Relaxed structures: Im-3m W(110) on I4/mmm TiAl3(112)

12 cells of W(110) on 3 of TiAl3(112), with [1-1-1] along [1-10]; the film is strained by −1.4% and −2.0% in the plane and +1.4% along its normal. The learned potential PET-MAD placed the film on the substrate, for up to three pairs of terminations. DFT then relaxed up to 6 Å on each side of the interface, with the rest of the substrate held and the rest of the film rigid, and the same atoms of each slab alone.

The interface (Al54Ti18W72), relaxed in r2SCAN+rVV10:
144
Lattice="0 5.3961 0 -15.1633 0 0 0 0 38.4" pbc="T T F"
Al -12.444 0.004 6.747
Al -7.389 0.004 6.747
Al -2.335 0.004 6.747
Al -14.844 1.389 6.8
Al -9.789 1.389 6.8
Al -4.735 1.389 6.8
Al -14.846 4.015 6.802
Al -9.791 4.015 6.802
Al -4.737 4.015 6.802
Ti -12.25 2.7 6.854
Ti -7.196 2.7 6.854
Ti -2.141 2.7 6.854
Ti -10.835 0.001 9.044
Ti -5.78 0.001 9.044
Ti -0.726 0.001 9.044
Al -13.354 1.349 9.072
Al -8.3 1.349 9.072
Al -3.245 1.349 9.072
Al -10.803 2.699 9.107
Al -5.748 2.699 9.107
Al -0.694 2.699 9.107
Al -13.353 4.047 9.072
Al -8.299 4.047 9.072
Al -3.244 4.047 9.072
Al -14.43 0 11.353
Al -9.375 0 11.353
Al -4.321 0 11.353
Al -11.902 1.349 11.353
Al -6.848 1.349 11.353
Al -1.793 1.349 11.353
Ti -14.43 2.698 11.353
Ti -9.375 2.698 11.353
Ti -4.321 2.698 11.353
Al -11.902 4.047 11.353
Al -6.848 4.047 11.353
Al -1.793 4.047 11.353
Ti -12.989 0 13.635
Ti -7.935 0 13.635
Ti -2.88 0 13.635
Al -10.462 1.349 13.635
Al -5.408 1.349 13.635
Al -0.353 1.349 13.635
Al -12.989 2.698 13.635
Al -7.935 2.698 13.635
Al -2.88 2.698 13.635
Al -10.462 4.047 13.635
Al -5.408 4.047 13.635
Al -0.353 4.047 13.635
Al -1.46 0.07 15.886
Al -9.033 1.296 15.934
Al -14.063 1.381 15.868
Al -3.958 1.398 15.924
Ti -11.545 2.662 15.921
Ti -1.429 2.764 15.909
Al -9.015 3.969 15.937
Al -14.068 4.083 15.87
Al -3.954 4.085 15.924
Al -11.549 5.356 15.888
Al -6.509 5.372 15.92
Ti -6.486 2.661 15.981
Ti -0.022 0.123 18.131
Al -15.048 2.802 18.084
Ti -5.052 0.164 18.21
Al -12.653 1.156 18.193
Al -2.417 1.568 18.192
Al -12.631 3.865 18.177
Al -2.46 4.298 18.221
Ti -10.194 5.16 18.22
Al -7.589 1.309 18.258
Al -10.208 2.469 18.326
Al -4.947 2.862 18.302
Al -7.578 4.009 18.267
W -13.884 2.144 20.419
W -1.282 3.044 20.423
W -13.874 4.875 20.441
W -1.322 0.329 20.465
W -8.847 0.393 20.465
W -11.358 1.277 20.533
W -3.826 1.273 20.457
W -6.337 2.168 20.523
W -8.833 3.097 20.498
W -11.354 3.977 20.515
W -3.812 3.961 20.504
W -6.321 4.877 20.479
W -12.65 0.367 22.736
W -5.056 0.368 22.747
W -7.585 1.276 22.738
W -0.001 1.265 22.713
W -2.53 2.168 22.721
W -12.642 3.067 22.743
W -5.064 3.071 22.744
W -7.588 3.983 22.747
W -0.007 3.955 22.702
W -2.533 4.869 22.729
W -10.108 2.176 22.757
W -10.11 4.876 22.753
W -8.851 0.374 25.012
W -1.266 0.369 24.994
W -11.38 1.271 25.006
W -3.792 1.274 24.999
W -13.91 2.171 24.994
W -6.321 2.173 25.002
W -8.849 3.073 25.004
W -1.266 3.07 24.99
W -11.381 3.97 25.005
W -3.791 3.971 25.002
W -13.907 4.87 24.998
W -6.321 4.873 25.006
W -12.64 0.374 27.263
W -5.059 0.374 27.263
W -7.586 1.273 27.263
W -0.004 1.273 27.263
W -10.113 2.172 27.263
W -2.531 2.172 27.263
W -12.64 3.072 27.263
W -5.059 3.072 27.263
W -7.586 3.971 27.263
W -0.004 3.971 27.263
W -10.113 4.87 27.263
W -2.531 4.87 27.263
W -8.846 0.375 29.517
W -1.264 0.375 29.517
W -11.373 1.275 29.517
W -3.791 1.275 29.517
W -13.9 2.174 29.517
W -6.318 2.174 29.517
W -8.846 3.073 29.517
W -1.264 3.073 29.517
W -11.373 3.973 29.517
W -3.791 3.973 29.517
W -13.9 4.872 29.517
W -6.318 4.872 29.517
W -12.634 0.375 31.703
W -5.052 0.375 31.703
W -15.161 1.274 31.703
W -7.58 1.274 31.703
W -10.107 2.174 31.703
W -2.525 2.174 31.703
W -12.634 3.073 31.703
W -5.052 3.073 31.703
W -15.161 3.973 31.703
W -7.58 3.973 31.703
W -10.107 4.872 31.703
W -2.525 4.872 31.703

The strained slab of Im-3m W(110) alone (W72), relaxed in r2SCAN+rVV10:
72
Lattice="0 5.3961 0 -15.1633 0 0 0 0 25.6" pbc="T T F"
W -8.866 0.372 7.197
W -1.285 0.372 7.197
W -11.393 1.272 7.197
W -3.812 1.272 7.197
W -13.921 2.171 7.197
W -6.339 2.171 7.197
W -8.866 3.071 7.197
W -1.285 3.07 7.197
W -11.393 3.97 7.197
W -3.812 3.97 7.197
W -13.921 4.869 7.197
W -6.339 4.869 7.197
W -12.658 0.372 9.397
W -5.076 0.372 9.397
W -7.603 1.271 9.398
W -0.022 1.271 9.397
W -10.13 2.171 9.398
W -2.549 2.171 9.397
W -12.658 3.07 9.397
W -5.076 3.07 9.397
W -7.603 3.969 9.398
W -0.022 3.969 9.397
W -10.13 4.869 9.398
W -2.549 4.869 9.397
W -8.867 0.372 11.676
W -1.286 0.372 11.676
W -11.395 1.271 11.676
W -3.813 1.271 11.676
W -13.922 2.171 11.676
W -6.34 2.171 11.676
W -8.867 3.07 11.676
W -1.286 3.07 11.676
W -11.395 3.969 11.676
W -3.813 3.969 11.676
W -13.922 4.869 11.676
W -6.34 4.869 11.676
W -12.659 0.372 13.934
W -5.077 0.372 13.934
W -7.604 1.271 13.934
W -0.023 1.271 13.934
W -10.132 2.171 13.934
W -2.55 2.171 13.934
W -12.659 3.07 13.934
W -5.077 3.07 13.934
W -7.604 3.969 13.934
W -0.023 3.969 13.934
W -10.132 4.869 13.934
W -2.55 4.869 13.934
W -8.864 0.373 16.188
W -1.282 0.373 16.188
W -11.391 1.273 16.188
W -3.809 1.273 16.188
W -13.918 2.172 16.188
W -6.337 2.172 16.188
W -8.864 3.071 16.188
W -1.282 3.071 16.188
W -11.391 3.971 16.188
W -3.809 3.971 16.188
W -13.918 4.87 16.188
W -6.337 4.87 16.188
W -12.652 0.373 18.374
W -5.071 0.373 18.374
W -7.598 1.273 18.374
W -0.016 1.273 18.374
W -10.125 2.172 18.374
W -2.543 2.172 18.374
W -12.652 3.071 18.374
W -5.071 3.071 18.374
W -7.598 3.971 18.374
W -0.016 3.971 18.374
W -10.125 4.87 18.374
W -2.543 4.87 18.374
